Relaxed surfaces of As2TeSe2 (C2/m)

Miller indices refer to the conventional cell with roughly a = 15.1 Å, b = 3.9 Å, c = 9.7 Å, beta = 95.2°. A slab's termination, or an adsorbate's site, needn't be the most stable one. Unless it was free, the lattice is the bulk crystal's, which may come from another functional.

A (100) slab (4 As, 4 Se and 2 Te atoms), relaxed in r2SCAN+rVV10:
10
Lattice="3.8417 0 0 0 9.5074 0 0 0 20.6486" pbc="T T F"
Te 0 6.213 7.131
As 1.921 4.907 8.471
Se 1.921 9.439 8.727
As 0 7.873 9.664
Se 0 2.783 10.095
Se 1.921 6.117 10.553
As 1.921 1.028 10.985
Se 0 8.969 11.922
As 0 3.994 12.177
Te 1.921 2.688 13.518

A (100) slab with H added as an adsorbate (8 As, 1 H, 8 Se and 4 Te atoms, net moment 1 μB), relaxed in r2SCAN+rVV10 with the first 10 atoms held:
21
Lattice="7.6834 0 0 0 9.5074 0 0 0 20.6486" pbc="T T F"
Te 0 6.213 5.881
Te 3.842 6.213 5.881
As 1.921 4.907 7.221
As 5.763 4.907 7.221
Se 1.921 9.439 7.477
Se 5.763 9.439 7.477
As 0 7.873 8.414
As 3.842 7.873 8.414
Se 0 2.783 8.845
Se 3.842 2.783 8.845
Se 5.766 6.125 9.296
Se 1.986 6.165 9.287
As 1.885 1.026 9.708
As 5.705 0.993 9.766
H 0.7 5.051 10.617
Se 3.842 8.948 10.668
Se 7.674 8.963 10.67
As 3.802 3.831 11.041
As 7.528 3.806 10.997
Te 1.797 2.622 12.305
Te 5.314 2.239 12.486

A (100) slab with H added as an adsorbate (8 As, 1 H, 8 Se and 4 Te atoms), relaxed in r2SCAN+rVV10 with the first 10 atoms held:
21
Lattice="7.6834 0 0 0 9.5074 0 0 0 20.6486" pbc="T T F"
Te 0 6.213 5.881
Te 3.842 6.213 5.881
As 1.921 4.907 7.221
As 5.763 4.907 7.221
Se 1.921 9.439 7.477
Se 5.763 9.439 7.477
As 0 7.873 8.414
As 3.842 7.873 8.414
Se 0 2.783 8.845
Se 3.842 2.783 8.845
Se 1.919 6.116 9.307
Se 5.781 6.095 9.294
As 1.758 1.224 9.585
As 5.799 0.992 9.783
Se 0.005 9.017 10.669
H 3.004 0.083 10.925
Se 4.207 8.696 10.893
As 3.832 3.993 10.951
As 7.648 4.023 11.029
Te 5.75 2.715 12.301
Te 1.899 2.754 12.292

A (100) slab with H added as an adsorbate (8 As, 1 H, 8 Se and 4 Te atoms, net moment 0.1 μB), relaxed in r2SCAN+rVV10 with the first 10 atoms held:
21
Lattice="7.6834 0 0 0 9.5074 0 0 0 20.6486" pbc="T T F"
Te 0 6.213 5.881
Te 3.842 6.213 5.881
As 1.921 4.907 7.221
As 5.763 4.907 7.221
Se 1.921 9.439 7.477
Se 5.763 9.439 7.477
As 0 7.873 8.414
As 3.842 7.873 8.414
Se 0 2.783 8.845
Se 3.842 2.783 8.845
Se 1.921 6.121 9.298
Se 5.763 6.12 9.314
As 1.925 0.969 9.724
As 5.766 1.013 9.725
Se 0.005 8.98 10.682
Se 3.837 8.979 10.682
As 3.939 4.022 10.865
As 7.594 4.02 10.867
Te 1.921 2.708 12.297
Te 5.763 2.722 12.262
H 1.936 4.206 13.073

A (100) slab (8 As, 8 Se and 4 Te atoms), relaxed in r2SCAN+rVV10 with the first 10 atoms held:
20
Lattice="7.6834 0 0 0 9.5074 0 0 0 20.6486" pbc="T T F"
Te 0 6.213 5.881
Te 3.842 6.213 5.881
As 1.921 4.907 7.221
As 5.763 4.907 7.221
Se 1.921 9.439 7.477
Se 5.763 9.439 7.477
As 0 7.873 8.414
As 3.842 7.873 8.414
Se 0 2.783 8.845
Se 3.842 2.783 8.845
Se 1.923 6.119 9.301
Se 5.765 6.121 9.3
As 1.919 1.024 9.738
As 5.758 1.029 9.735
Se 0.003 8.971 10.673
Se 3.843 8.97 10.672
As 0 3.994 10.924
As 3.844 3.996 10.925
Te 1.924 2.698 12.271
Te 5.763 2.694 12.271

A (100) slab (8 As, 8 Se and 4 Te atoms), relaxed in HSE06+D4 with the first 10 atoms held:
20
Lattice="7.6834 0 0 0 9.5074 0 0 0 20.6486" pbc="T T F"
Te 0 6.213 5.881
Te 3.842 6.213 5.881
As 1.921 4.907 7.221
As 5.763 4.907 7.221
Se 1.921 9.439 7.477
Se 5.763 9.439 7.477
As 0 7.873 8.414
As 3.842 7.873 8.414
Se 0 2.783 8.845
Se 3.842 2.783 8.845
Se 1.921 6.119 9.288
Se 5.763 6.119 9.288
As 1.921 1.037 9.705
As 5.763 1.037 9.705
Se 0 8.999 10.634
Se 3.842 8.999 10.634
As 0 4.028 10.882
As 3.842 4.028 10.882
Te 1.921 2.742 12.221
Te 5.763 2.742 12.221

A (100) slab with H added as an adsorbate (8 As, 1 H, 8 Se and 4 Te atoms, net moment 1 μB), relaxed in HSE06+D4 with the first 10 atoms held:
21
Lattice="7.6834 0 0 0 9.5074 0 0 0 20.6486" pbc="T T F"
Te 0 6.213 5.881
Te 3.842 6.213 5.881
As 1.921 4.907 7.221
As 5.763 4.907 7.221
Se 1.921 9.439 7.477
Se 5.763 9.439 7.477
As 0 7.873 8.414
As 3.842 7.873 8.414
Se 0 2.783 8.845
Se 3.842 2.783 8.845
Se 5.754 6.131 9.28
Se 1.976 6.172 9.261
As 1.833 1.012 9.687
As 5.654 1.003 9.723
H 0.631 5.049 10.641
Se 3.831 8.965 10.634
Se 7.675 8.982 10.636
As 7.501 3.785 10.986
As 3.757 3.874 10.987
Te 1.793 2.652 12.267
Te 5.247 2.296 12.441

A (100) slab (4 As, 4 Se and 2 Te atoms), relaxed in RPBE:
10
Lattice="3.8417 0 0 0 9.5074 0 0 0 20.5806" pbc="T T F"
Te 0 6.155 6.888
As 1.921 4.855 8.268
Se 1.921 0.071 8.703
As 0 7.893 9.547
Se 0 2.809 10.204
Se 1.921 6.092 10.376
As 1.921 1.008 11.034
Se 0 8.83 11.877
As 0 4.046 12.313
Te 1.921 2.746 13.693

A (100) slab with H added as an adsorbate (8 As, 1 H, 8 Se and 4 Te atoms), relaxed in RPBE with the first 10 atoms held:
21
Lattice="7.6834 0 0 0 9.5074 0 0 0 20.5806" pbc="T T F"
Te 0 6.155 5.638
Te 3.842 6.155 5.638
As 1.921 4.855 7.018
As 5.763 4.855 7.018
Se 1.921 0.071 7.453
Se 5.763 0.071 7.453
As 0 7.893 8.297
As 3.842 7.893 8.297
Se 0 2.809 8.954
Se 3.842 2.809 8.954
Se 1.916 6.109 9.109
Se 5.767 6.11 9.112
As 1.893 0.964 9.777
As 5.783 0.985 9.767
Se 0 8.811 10.622
Se 3.841 8.808 10.63
As 0.014 4.075 11.032
H 3.797 4.988 11.195
As 3.837 3.448 11.314
Te 1.57 2.618 12.643
Te 6.117 2.642 12.64

A (100) slab with H added as an adsorbate (8 As, 1 H, 8 Se and 4 Te atoms), relaxed in RPBE with the first 10 atoms held:
21
Lattice="7.6834 0 0 0 9.5074 0 0 0 20.5806" pbc="T T F"
Te 0 6.155 5.638
Te 3.842 6.155 5.638
As 1.921 4.855 7.018
As 5.763 4.855 7.018
Se 1.921 0.071 7.453
Se 5.763 0.071 7.453
As 0 7.893 8.297
As 3.842 7.893 8.297
Se 0 2.809 8.954
Se 3.842 2.809 8.954
Se 1.929 6.083 9.126
Se 5.75 6.085 9.125
As 1.827 1.09 9.727
As 5.875 1.109 9.718
Se 3.831 8.793 10.611
Se 0.003 8.881 10.617
As 3.845 3.973 11.118
As 0.008 4.312 12.292
Te 2.025 2.601 12.591
Te 5.674 2.604 12.582
H 0.004 4.561 13.824

A (100) slab with H added as an adsorbate (8 As, 1 H, 8 Se and 4 Te atoms), relaxed in RPBE with the first 10 atoms held:
21
Lattice="7.6834 0 0 0 9.5074 0 0 0 20.5806" pbc="T T F"
Te 0 6.155 5.638
Te 3.842 6.155 5.638
As 1.921 4.855 7.018
As 5.763 4.855 7.018
Se 1.921 0.071 7.453
Se 5.763 0.071 7.453
As 0 7.893 8.297
As 3.842 7.893 8.297
Se 0 2.809 8.954
Se 3.842 2.809 8.954
Se 1.916 6.097 9.127
Se 5.785 6.062 9.118
As 1.8 1.246 9.646
As 5.821 0.975 9.82
Se 7.682 8.872 10.63
Se 4.188 8.532 10.839
H 2.923 9.34 10.963
As 3.849 4.046 11.097
As 7.652 4.059 11.181
Te 5.745 2.749 12.48
Te 1.919 2.798 12.47

A (100) slab (8 As, 8 Se and 4 Te atoms), relaxed in RPBE with the first 10 atoms held:
20
Lattice="7.6834 0 0 0 9.5074 0 0 0 20.5806" pbc="T T F"
Te 0 6.155 5.638
Te 3.842 6.155 5.638
As 1.921 4.855 7.018
As 5.763 4.855 7.018
Se 1.921 0.071 7.453
Se 5.763 0.071 7.453
As 0 7.893 8.297
As 3.842 7.893 8.297
Se 0 2.809 8.954
Se 3.842 2.809 8.954
Se 1.922 6.098 9.122
Se 5.762 6.099 9.123
As 1.92 1.005 9.786
As 5.76 1.015 9.781
Se 3.841 8.832 10.631
Se 7.682 8.83 10.631
As 0 4.046 11.062
As 3.84 4.046 11.062
Te 1.921 2.743 12.443
Te 5.76 2.745 12.442

A (100) slab with C added as an adsorbate (8 As, 1 C, 8 Se and 4 Te atoms), relaxed in RPBE with the first 10 atoms held:
21
Lattice="7.6834 0 0 0 9.5074 0 0 0 20.5806" pbc="T T F"
Te 0 6.155 5.638
Te 3.842 6.155 5.638
As 1.921 4.855 7.018
As 5.763 4.855 7.018
Se 1.921 0.071 7.453
Se 5.763 0.071 7.453
As 0 7.893 8.297
As 3.842 7.893 8.297
Se 0 2.809 8.954
Se 3.842 2.809 8.954
Se 1.932 6.12 9.103
Se 5.73 6.13 9.096
As 5.724 1.071 9.695
As 1.891 0.917 9.797
Se 0.017 8.813 10.616
Se 3.827 8.803 10.614
As 0.046 4.336 10.947
As 3.733 3.685 11.211
C 0.532 3.239 12.45
Te 2.207 2 12.657
Te 6.187 3.35 12.968

A (100) slab with C added as an adsorbate (8 As, 1 C, 8 Se and 4 Te atoms), relaxed in RPBE with the first 10 atoms held:
21
Lattice="7.6834 0 0 0 9.5074 0 0 0 20.5806" pbc="T T F"
Te 0 6.155 5.638
Te 3.842 6.155 5.638
As 1.921 4.855 7.018
As 5.763 4.855 7.018
Se 1.921 0.071 7.453
Se 5.763 0.071 7.453
As 0 7.893 8.297
As 3.842 7.893 8.297
Se 0 2.809 8.954
Se 3.842 2.809 8.954
Se 1.896 6.084 9.087
Se 5.746 6.072 9.116
As 5.779 1.352 9.601
As 1.934 1.092 10.19
Se 4.037 8.125 10.913
As 7.649 4.31 10.964
As 3.869 4.354 10.991
Se 0.569 8.57 11.003
C 2.446 9.068 11.093
Te 5.754 3.122 12.451
Te 1.925 3.324 12.534

A (100) slab with C added as an adsorbate (8 As, 1 C, 8 Se and 4 Te atoms, net moment 1.9 μB), relaxed in RPBE with the first 10 atoms held:
21
Lattice="7.6834 0 0 0 9.5074 0 0 0 20.5806" pbc="T T F"
Te 0 6.155 5.638
Te 3.842 6.155 5.638
As 1.921 4.855 7.018
As 5.763 4.855 7.018
Se 1.921 0.071 7.453
Se 5.763 0.071 7.453
As 0 7.893 8.297
As 3.842 7.893 8.297
Se 0 2.809 8.954
Se 3.842 2.809 8.954
Se 5.762 6.104 9.11
Se 1.918 6.125 9.279
As 1.924 1.064 9.755
As 5.766 1.02 10.07
C 1.919 4.803 10.579
Se 3.848 8.839 10.645
Se 7.675 8.839 10.646
As 0.223 3.953 11.16
As 3.618 3.954 11.16
Te 1.921 2.368 12.519
Te 5.759 1.962 12.679

A (100) slab with CO added as an adsorbate (16 As, 1 C, 1 O, 16 Se and 8 Te atoms), relaxed in r2SCAN+rVV10 with the first 20 atoms held:
42
Lattice="7.6834 0 0 0 9.5074 0 0 0 27.7865" pbc="T T F"
Te 0 6.239 5.871
Te 3.842 6.239 5.871
As 1.921 4.916 7.195
As 5.763 4.916 7.195
Se 1.921 9.417 7.467
Se 5.763 9.417 7.467
As 0 7.867 8.415
As 3.842 7.867 8.415
Se 0 2.785 8.837
Se 3.842 2.785 8.837
Se 1.921 6.088 9.298
Se 5.763 6.088 9.298
As 1.921 1.044 9.722
As 5.763 1.044 9.722
Se 0 8.991 10.678
Se 3.842 8.991 10.678
As 0 3.984 10.937
As 3.842 3.984 10.937
Te 1.921 2.639 12.26
Te 5.763 2.639 12.26
Te 1.919 6.886 13.024
Te 5.768 6.886 13.025
As 0.002 5.538 14.349
As 3.844 5.539 14.335
Se 0 0.529 14.623
Se 3.843 0.526 14.618
As 1.925 8.472 15.571
As 5.763 8.474 15.571
Se 1.923 3.423 15.995
Se 5.763 3.425 15.996
Se 3.841 6.719 16.441
Se 0.002 6.731 16.452
As 0.002 1.658 16.881
As 3.843 1.656 16.879
Se 1.922 0.1 17.827
Se 5.765 0.101 17.827
As 1.928 4.616 18.086
As 5.759 4.615 18.089
Te 0.003 3.304 19.42
Te 3.842 3.29 19.418
C 3.864 7.273 19.93
O 3.823 7.908 20.861

A (100) slab (16 As, 16 Se and 8 Te atoms), relaxed in HSE06+D4 with the first 20 atoms held:
40
Lattice="7.6834 0 0 0 9.5074 0 0 0 27.7865" pbc="T T F"
Te 0 6.239 5.871
Te 3.842 6.239 5.871
As 1.921 4.916 7.195
As 5.763 4.916 7.195
Se 1.921 9.417 7.467
Se 5.763 9.417 7.467
As 0 7.867 8.415
As 3.842 7.867 8.415
Se 0 2.785 8.837
Se 3.842 2.785 8.837
Se 1.921 6.088 9.298
Se 5.763 6.088 9.298
As 1.921 1.044 9.722
As 5.763 1.044 9.722
Se 0 8.991 10.678
Se 3.842 8.991 10.678
As 0 3.984 10.937
As 3.842 3.984 10.937
Te 1.921 2.639 12.26
Te 5.763 2.639 12.26
Te 1.921 6.872 12.864
Te 5.763 6.872 12.864
As 0 5.554 14.192
As 3.842 5.554 14.192
Se 0 0.494 14.333
Se 3.842 0.494 14.333
As 1.921 8.505 15.318
As 5.763 8.505 15.318
Se 1.921 3.514 15.644
Se 5.763 3.514 15.644
Se 0 6.797 16.258
Se 3.842 6.797 16.258
As 0 1.721 16.543
As 3.842 1.721 16.543
Se 1.921 0.25 17.52
Se 5.763 0.25 17.52
As 1.921 4.679 17.733
As 5.763 4.679 17.733
Te 0 3.349 19.032
Te 3.842 3.349 19.032
